Relaxed structures: P4132 Mo3Al2C(110) on Fm-3m Ag(110)

1 cell of Mo3Al2C(110) on 6 of Ag(110), with [001] along [1-1-1]; the film is strained by +3.3% and +3.3% in the plane and −2.2% along its normal. The learned potential PET-MAD placed the film on the substrate, for up to three pairs of terminations. DFT then relaxed up to 6 Å on each side of the interface, with the rest of the substrate held and the rest of the film rigid, and the same atoms of each slab alone.

The interface (48 Ag, 24 Al, 12 C and 36 Mo atoms), relaxed in r2SCAN+rVV10:
120
Lattice="5.7737 4.0827 0 -5.7737 8.1653 0 0 0 38.4" pbc="T T F"
Ag -1.443 2.042 6.784
Ag 1.444 2.042 6.784
Ag -4.33 6.125 6.784
Ag -1.443 6.125 6.784
Ag 1.444 6.125 6.784
Ag -1.443 10.208 6.784
Ag 0.003 0.001 8.107
Ag -2.884 4.084 8.107
Ag 0.003 4.084 8.107
Ag 2.89 4.084 8.107
Ag -2.884 8.166 8.107
Ag 0.003 8.166 8.107
Ag -1.439 2.042 9.607
Ag 1.448 2.042 9.607
Ag -4.326 6.125 9.607
Ag -1.439 6.125 9.607
Ag 1.448 6.125 9.607
Ag -1.439 10.208 9.607
Ag 0.001 0.001 11.03
Ag -2.886 4.083 11.03
Ag 0.001 4.083 11.03
Ag 2.888 4.083 11.03
Ag -2.886 8.166 11.03
Ag 0.001 8.166 11.03
Ag 1.45 2.068 12.514
Ag 1.427 6.049 12.493
Ag -1.46 6.061 12.454
Ag 4.316 6.104 12.513
Ag -4.314 6.194 12.456
Ag -1.434 10.289 12.492
Ag -0.003 8.173 13.662
Ag 2.872 8.085 13.93
Ag -2.878 8.261 13.937
Ag 2.876 4.09 13.995
Ag 0.012 0.179 14.07
Ag -0.029 3.911 14.079
Ag -1.409 6.096 15.228
Ag -4.365 6.191 15.236
Ag 1.469 6.006 15.367
Ag -1.488 10.351 15.363
Ag 1.438 2.076 15.823
Ag 4.314 6.074 15.839
Ag -0.008 8.188 16.251
Ag -2.852 4.354 16.747
Ag -2.904 7.934 16.78
Ag -0.03 4.239 17.085
Ag 0.041 12.091 17.105
Ag 2.889 4.051 17.412
Al 1.891 6.376 17.923
Al -1.765 9.951 17.945
Mo -0.667 7.021 18.592
Mo 0.76 9.205 18.609
Mo 1.404 1.829 19.138
Mo -1.287 2.14 19.147
Al -2.382 4.726 19.252
Al -3.278 7.398 19.261
Al 0.317 4.455 19.62
Al -0.183 11.766 19.651
C 0.046 8.109 20.283
Mo 2.95 4.025 20.534
Mo 1.714 6.729 20.466
Mo -1.618 9.492 20.475
C 2.17 2.008 21.024
C 3.691 6.05 21.026
Mo -1.195 6.575 21.054
Mo 1.3 9.636 21.064
Mo 0.043 1.974 21.56
Mo -2.037 3.995 21.878
Mo -3.639 8.14 21.874
Al 0.692 4.814 22.218
Al -0.591 11.395 22.231
C -2.831 6.07 22.303
Al 1.085 7.301 22.941
Al -0.986 8.911 22.941
Mo 2.43 2.687 23.048
Mo 3.447 5.364 23.051
Mo -1.346 6.065 23.802
Mo 1.454 10.132 23.801
Al 0.448 0.734 23.985
Al -0.343 3.232 23.987
Al 2.966 7.793 24.613
Al -2.865 8.419 24.616
C 2.946 4.019 24.666
Mo 1.278 5.424 25.015
Mo -1.163 10.785 25.026
Mo 0.041 8.108 25.376
Mo 1.782 2.591 25.817
Mo 4.099 5.455 25.814
C -0.666 6.073 25.815
C 0.786 10.135 25.816
Mo -2.825 6.068 26.255
Mo -0.717 4.03 26.611
Mo -4.95 8.104 26.61
C 0.053 1.983 26.972
Al 2.26 7.269 27.001
Al -2.148 8.944 27
Al 1.922 4.809 27.649
Al 3.952 3.242 27.652
Mo -0.503 6.77 27.842
Mo 0.611 9.442 27.837
Mo 1.515 2.006 28.545
Mo 4.368 6.022 28.541
Al -2.441 4.822 28.618
Al -3.23 7.312 28.617
Al 0.031 4.36 29.27
Al 0.073 11.857 29.272
C 0.055 8.105 29.488
Mo 1.736 6.725 29.719
Mo -1.629 9.487 29.723
Mo 2.922 4.018 30.186
Mo -1.098 6.65 30.509
Mo 1.194 9.57 30.506
C 2.304 1.96 30.625
C 3.581 6.085 30.619
Mo 0.061 1.998 30.809
Mo -2.009 4.075 31.009
Mo -3.661 8.062 31.011
C -2.838 6.061 31.401
Al 0.607 4.845 31.666
Al -0.509 11.381 31.669

The strained slab of P4132 Mo3Al2C(110) alone (24 Al, 12 C and 36 Mo atoms), relaxed in r2SCAN+rVV10:
72
Lattice="5.7737 4.0827 0 -5.7737 8.1653 0 0 0 26.88" pbc="T T F"
Al 2.037 5.271 6.7
Al 3.736 3.067 6.77
Mo -0.351 6.919 7.075
Mo 0.483 9.281 7.094
Al -2.521 4.682 7.639
Al -3.138 7.407 7.642
Mo -1.356 2.071 7.749
Mo 1.442 1.849 7.788
Al 0.086 4.355 8.242
Al 0.045 11.845 8.239
C 0.07 8.083 8.764
Mo -1.56 9.555 8.93
Mo 1.72 6.657 8.981
Mo 2.791 3.999 9.192
Mo -1.248 6.58 9.465
Mo 1.354 9.617 9.482
C 2.253 1.957 9.624
C 3.751 5.983 9.603
Mo 0.137 2.099 10.091
Mo -2.031 4.004 10.362
Mo -3.617 8.107 10.375
Al 0.663 4.86 10.773
C -2.833 6.054 10.814
Al -0.576 11.373 10.771
Al 1.099 7.336 11.43
Al -1.002 8.895 11.43
Mo 2.438 2.637 11.633
Mo 3.5 5.375 11.6
Mo -1.353 6.08 12.322
Mo 1.448 10.146 12.322
Al 0.441 0.749 12.505
Al -0.35 3.247 12.507
Al 2.959 7.807 13.133
Al -2.871 8.433 13.136
C 2.939 4.034 13.186
Mo 1.272 5.439 13.536
Mo -1.169 10.8 13.546
Mo 0.035 8.123 13.896
Mo 1.776 2.606 14.337
Mo 4.093 5.47 14.334
C -0.673 6.087 14.335
C 0.779 10.15 14.336
Mo -2.831 6.083 14.775
Mo -0.724 4.044 15.131
Mo -4.956 8.119 15.13
C 0.047 1.998 15.492
Al 2.254 7.284 15.521
Al -2.154 8.959 15.521
Al 3.946 3.256 16.172
Al 1.915 4.823 16.17
Mo -0.51 6.785 16.362
Mo 0.604 9.456 16.357
Mo 1.509 2.02 17.065
Al -2.448 4.837 17.138
Mo 4.362 6.037 17.062
Al -3.236 7.327 17.138
Al 0.024 4.375 17.791
Al 0.067 11.872 17.792
C 0.048 8.12 18.008
Mo 1.73 6.74 18.239
Mo -1.635 9.502 18.244
Mo 2.915 4.032 18.707
Mo -1.105 6.664 19.03
Mo 1.188 9.585 19.026
C 2.297 1.975 19.146
C 3.574 6.099 19.14
Mo 0.054 2.012 19.329
Mo -2.016 4.09 19.529
Mo -3.668 8.077 19.531
C -2.845 6.076 19.921
Al 0.6 4.859 20.186
Al -0.516 11.396 20.189

The interface (48 Ag, 24 Al, 12 C and 36 Mo atoms), relaxed in r2SCAN+rVV10:
120
Lattice="5.7737 4.0827 0 -5.7737 8.1653 0 0 0 38.4" pbc="T T F"
Ag -1.443 2.042 6.857
Ag 1.444 2.042 6.857
Ag -4.33 6.125 6.857
Ag -1.443 6.125 6.857
Ag 1.444 6.125 6.857
Ag -1.443 10.208 6.857
Ag 0.003 0.001 8.18
Ag -2.884 4.084 8.18
Ag 0.003 4.084 8.18
Ag 2.89 4.084 8.18
Ag -2.884 8.166 8.18
Ag 0.003 8.166 8.18
Ag -1.439 2.042 9.68
Ag 1.448 2.042 9.68
Ag -4.326 6.125 9.68
Ag -1.439 6.125 9.68
Ag 1.448 6.125 9.68
Ag -1.439 10.208 9.68
Ag 0.001 0.001 11.103
Ag -2.886 4.083 11.103
Ag 0.001 4.083 11.103
Ag 2.888 4.083 11.103
Ag -2.886 8.166 11.103
Ag 0.001 8.166 11.103
Ag 1.46 6.169 12.449
Ag -1.374 2.045 12.547
Ag 1.428 2.032 12.627
Ag -1.463 6.139 12.552
Ag -1.523 10.233 12.565
Ag 1.432 10.159 12.561
Ag 0.051 4.133 13.886
Ag -0.168 8.194 13.921
Ag -2.795 4.11 13.973
Ag 3.003 4.298 13.985
Ag -2.999 8.163 13.971
Ag -0.016 11.872 14.209
Ag 1.343 6.306 15.162
Ag -0.92 1.878 15.46
Ag 1.894 2.499 15.555
Ag -1.732 6.272 15.681
Ag 1.214 9.663 15.746
Ag -1.554 9.099 16.252
Ag -4.203 8.167 16.5
Ag 0.105 4.336 16.591
Ag 3.093 7.753 16.747
Ag 2.756 5.053 17.21
Ag -0.967 11.527 17.159
Ag 0.352 7.375 17.487
Mo 2.277 2.052 18.424
Mo -0.364 2.283 18.417
Al -2.314 7.661 18.365
Al -1.542 5.044 18.488
Al -4.943 7.951 19.004
Al 1.03 4.592 19.054
C 0.939 8.335 19.547
Mo 2.555 6.949 19.625
Mo -0.684 9.705 19.61
Mo 3.813 4.241 19.812
Mo -3.548 5.796 20.079
Mo -0.36 6.828 20.19
C -1.232 2.184 20.263
C 3.087 2.238 20.269
Mo 0.914 2.205 20.781
Mo -2.737 8.38 21.032
Mo -1.224 4.194 21.085
C -1.984 6.289 21.441
Al 1.554 5.079 21.487
Al 0.305 11.568 21.455
Al 1.963 7.564 22.109
Al -0.15 9.11 22.114
Mo 3.259 2.903 22.275
Mo 4.362 5.572 22.265
Mo -3.446 6.203 22.959
Mo -0.49 6.347 22.971
Al 1.31 0.937 23.178
Al 0.519 3.456 23.188
Al -1.948 3.927 23.783
C 3.806 4.236 23.836
Al -2.005 8.636 23.786
Mo 2.139 5.641 24.185
Mo -0.302 11.002 24.196
Mo 0.901 8.326 24.546
Mo -0.814 1.59 24.984
Mo 2.642 2.809 24.987
C -4.128 6.27 24.986
C 0.194 6.29 24.985
Mo -1.965 6.285 25.425
Mo 0.143 4.247 25.781
Mo -4.089 8.322 25.78
C 0.912 2.2 26.14
Al 3.126 7.511 26.183
Al -1.294 9.135 26.184
Al 4.859 3.458 26.768
Al 2.735 5.026 26.77
Mo 0.365 6.954 27.025
Mo 1.461 9.693 27.02
Mo -0.545 2.16 27.69
Mo 2.371 2.234 27.695
Al -1.569 5.03 27.827
Al -2.383 7.538 27.826
Al 0.904 4.632 28.539
Al -4.853 7.929 28.539
C 0.914 8.322 28.584
Mo 2.622 6.942 28.855
Mo -0.795 9.705 28.854
Mo 3.798 4.242 29.148
C -1.239 2.164 29.676
C 3.065 2.236 29.679
Mo -3.834 5.557 29.918
Mo -0.116 7.001 29.919
Mo 0.907 2.199 30.131
Mo -1.241 4.292 30.272
Mo -2.708 8.275 30.271
C -1.978 6.28 30.411
Al 1.452 4.841 31.107
Al -5.403 7.719 31.104
Mo 3.573 2.939 31.456
Mo 4.024 5.541 31.454
Al 2.074 7.444 31.547
Al -0.251 9.2 31.548

The strained slab of P4132 Mo3Al2C(110) alone (24 Al, 12 C and 36 Mo atoms), relaxed in r2SCAN+rVV10:
72
Lattice="5.7737 4.0827 0 -5.7737 8.1653 0 0 0 26.88" pbc="T T F"
Al -1.543 4.871 6.899
Al -2.426 7.707 6.904
Mo 2.185 2 6.98
Mo -0.414 2.41 6.964
Al -5.12 7.933 7.248
Al 1.139 4.632 7.258
C 0.913 8.321 7.935
Mo 2.527 6.963 8.166
Mo -0.695 9.687 8.164
Mo 3.777 4.237 8.287
Mo -3.6 5.751 8.515
Mo -0.363 6.821 8.513
C -1.22 2.183 8.739
C 3.067 2.198 8.741
Mo 0.928 2.217 9.28
Mo -1.242 4.23 9.568
Mo -2.715 8.336 9.574
Al 1.488 5.074 9.846
C -1.979 6.282 9.849
Al 0.331 11.583 9.845
Al 1.947 7.531 10.583
Al -0.135 9.127 10.587
Mo 3.28 2.916 10.707
Mo 4.321 5.566 10.701
Mo -3.439 6.206 11.413
Mo -0.515 6.364 11.409
Al 1.294 0.929 11.636
Al 0.521 3.481 11.637
Al -1.953 3.931 12.237
Al -2.01 8.64 12.24
C 3.8 4.24 12.29
Mo 2.133 5.645 12.639
Mo -0.308 11.006 12.65
Mo 0.896 8.329 13
Mo -0.82 1.593 13.438
Mo 2.637 2.812 13.441
C -4.133 6.274 13.44
C 0.188 6.294 13.439
Mo -1.97 6.289 13.879
Mo 0.138 4.25 14.235
Mo -4.095 8.325 14.234
C 0.907 2.204 14.594
Al 3.12 7.515 14.637
Al -1.3 9.138 14.638
Al 4.854 3.462 15.222
Al 2.73 5.029 15.224
Mo 0.36 6.958 15.479
Mo 1.456 9.697 15.474
Mo -0.55 2.164 16.144
Mo 2.365 2.238 16.148
Al -1.574 5.034 16.281
Al -2.388 7.542 16.28
Al 0.898 4.636 16.993
Al -4.858 7.933 16.993
C 0.909 8.326 17.038
Mo 2.616 6.946 17.309
Mo -0.801 9.709 17.308
Mo 3.793 4.246 17.602
C -1.244 2.168 18.13
C 3.06 2.24 18.133
Mo -3.839 5.561 18.372
Mo -0.121 7.005 18.373
Mo 0.902 2.203 18.585
Mo -1.246 4.295 18.726
Mo -2.713 8.279 18.725
C -1.984 6.284 18.865
Al 1.447 4.845 19.561
Al -5.408 7.722 19.558
Mo 3.568 2.943 19.91
Mo 4.019 5.545 19.908
Al 2.069 7.448 20.001
Al -0.257 9.204 20.002

The interface (48 Ag, 24 Al, 12 C and 36 Mo atoms), relaxed in r2SCAN+rVV10:
120
Lattice="5.7737 4.0827 0 -5.7737 8.1653 0 0 0 38.4" pbc="T T F"
Ag -1.443 2.042 6.761
Ag 1.444 2.042 6.761
Ag -4.33 6.125 6.761
Ag -1.443 6.125 6.761
Ag 1.444 6.125 6.761
Ag -1.443 10.208 6.761
Ag 0.003 0.001 8.084
Ag -2.884 4.084 8.084
Ag 0.003 4.084 8.084
Ag 2.89 4.084 8.084
Ag -2.884 8.166 8.084
Ag 0.003 8.166 8.084
Ag -1.439 2.042 9.584
Ag 1.448 2.042 9.584
Ag -4.326 6.125 9.584
Ag -1.439 6.125 9.584
Ag 1.448 6.125 9.584
Ag -1.439 10.208 9.584
Ag 0.001 0.001 11.007
Ag -2.886 4.083 11.007
Ag 0.001 4.083 11.007
Ag 2.888 4.083 11.007
Ag -2.886 8.166 11.007
Ag 0.001 8.166 11.007
Ag -1.458 6.131 12.383
Ag 1.419 6.093 12.426
Ag 1.454 2.025 12.467
Ag 4.335 6.098 12.454
Ag -4.313 6.179 12.492
Ag -1.43 10.226 12.496
Ag 2.843 8.1 13.815
Ag -0.028 8.197 13.83
Ag -0.003 4.023 13.909
Ag 2.893 4.076 13.868
Ag 0.032 0.031 13.978
Ag -2.885 8.256 14.043
Ag -1.544 6.053 15.102
Ag 1.332 6.087 15.266
Ag -1.362 2.031 15.381
Ag 1.35 10.199 15.385
Ag 1.479 2.128 15.455
Ag -1.43 10.376 15.562
Ag 2.772 4.234 16.646
Ag -0.228 8.052 16.567
Ag 2.807 8.055 16.572
Ag -5.37 8.372 17.023
Ag -0.337 4.999 17.339
Ag -2.729 6.792 17.467
Al -0.98 2.448 18.002
Al -2.214 9.358 17.951
C 1.304 7.944 18.482
Mo 2.106 5.953 18.724
Mo 0.466 9.95 18.708
Mo 4.054 3.721 19.043
C 1.898 3.86 19.232
Mo -2.659 4.449 19.293
Mo -0.478 7.286 19.274
C -5.117 7.908 19.266
Mo 1.364 1.787 19.646
Mo 0.129 4.522 20.15
Mo -3.306 7.157 20.209
C -1.584 5.874 20.445
Al 4.191 6.229 20.466
Al -1.62 9.527 20.454
Al 1.72 6.649 21.204
Al 0.868 9.155 21.185
Mo 2.715 3.782 21.313
Mo -0.143 12.034 21.287
Mo -2.195 4.542 22.002
Mo -0.984 7.199 21.996
Al 0.271 2.551 22.16
Al -3.46 9.152 22.163
Al 0.613 5.018 22.832
Al -3.826 6.696 22.839
C 4.178 3.821 22.87
Mo 3.421 5.858 23.248
Mo -0.855 9.953 23.243
Mo 1.287 7.885 23.583
Mo 0.138 0.347 24.021
Mo 2.439 3.2 24.024
C -2.328 3.829 24.023
C -0.868 7.896 24.023
Mo -1.592 5.863 24.462
Mo -0.381 3.181 24.817
Mo -2.812 8.529 24.818
C 1.289 1.771 25.177
Al 1.317 5.545 25.221
Al 1.26 10.254 25.221
Al 3.78 5.058 25.851
Al -1.202 10.724 25.851
Mo -0.199 7.889 26.039
Mo 2.779 7.906 26.035
Mo 1.805 3.17 26.701
Mo -5.024 8.581 26.741
Al -0.553 5.06 26.937
Al -2.633 6.656 26.898
Al -0.973 2.573 27.596
C 1.28 7.943 27.582
Al -2.213 9.13 27.584
Mo 2.01 5.882 27.934
Mo 0.506 9.967 27.951
Mo 4.088 3.712 28.265
C 1.955 3.857 28.704
C -5.305 7.995 28.727
Mo -2.825 4.419 28.797
Mo -0.388 7.347 28.825
Mo 1.43 1.808 29.112
Mo -3.299 7.299 29.374
Mo 0.005 4.455 29.57
C -1.657 5.933 29.783
Al 4.145 6.189 30.1
Al -1.669 9.668 30.132
Mo 2.692 4.012 30.567
Mo -0.22 11.967 30.578
Al 1.59 6.624 30.742
Al 0.937 9.287 30.715
Mo -2.124 4.559 31.202
Mo -1.079 7.237 31.237
Al 0.504 2.524 31.537
Al -3.564 8.591 31.669

The strained slab of P4132 Mo3Al2C(110) alone (24 Al, 12 C and 36 Mo atoms), relaxed in r2SCAN+rVV10:
72
Lattice="5.7737 4.0827 0 -5.7737 8.1653 0 0 0 26.88" pbc="T T F"
Al -1.055 2.557 6.716
Al -2.151 9.181 6.716
C 1.292 7.906 6.988
Mo 2.148 5.903 7.334
Mo 0.428 9.909 7.33
Mo 4.207 3.855 7.546
C 1.935 3.835 7.729
C -5.107 7.895 7.711
Mo -2.741 4.401 7.847
Mo -0.45 7.337 7.841
Mo 1.247 1.774 8.155
Mo 0.093 4.522 8.634
Mo -3.275 7.207 8.64
C -1.591 5.866 8.896
Al 4.15 6.226 9.103
Al -1.56 9.602 9.096
Al 1.686 6.652 9.721
Al 0.9 9.17 9.725
Mo 2.742 3.843 9.783
Mo -0.125 11.953 9.783
Mo -2.207 4.562 10.508
Mo -0.985 7.188 10.505
Al 0.296 2.577 10.683
Al -3.476 9.168 10.677
Al 0.608 5.027 11.349
C 4.187 3.847 11.366
Al -3.797 6.716 11.353
Mo 3.395 5.879 11.804
Mo -0.838 9.956 11.779
Mo 1.288 7.9 12.098
Mo 0.139 0.362 12.535
Mo 2.44 3.215 12.539
C -2.327 3.844 12.538
C -0.867 7.911 12.537
Mo -1.591 5.878 12.977
Mo -0.38 3.196 13.332
Mo -2.811 8.544 13.333
C 1.29 1.786 13.692
Al 1.318 5.56 13.735
Al 1.261 10.269 13.735
Al 3.781 5.073 14.366
Al -1.201 10.739 14.366
Mo 2.78 7.921 14.549
Mo -0.198 7.904 14.554
Mo 1.806 3.185 15.216
Mo -5.023 8.596 15.255
Al -2.632 6.671 15.413
Al -0.552 5.074 15.452
Al -0.972 2.588 16.11
C 1.281 7.958 16.097
Al -2.212 9.145 16.099
Mo 2.01 5.897 16.449
Mo 0.507 9.982 16.465
Mo 4.089 3.727 16.779
C 1.956 3.872 17.219
C -5.304 8.01 17.242
Mo -2.824 4.434 17.312
Mo -0.387 7.362 17.34
Mo 1.431 1.823 17.627
Mo -3.298 7.314 17.889
Mo 0.006 4.47 18.085
C -1.656 5.948 18.298
Al 4.146 6.205 18.615
Al -1.668 9.683 18.646
Mo 2.692 4.027 19.082
Mo -0.219 11.982 19.092
Al 0.938 9.302 19.23
Al 1.591 6.639 19.257
Mo -2.123 4.574 19.717
Mo -1.078 7.252 19.751
Al 0.505 2.539 20.052
Al -3.563 8.606 20.184
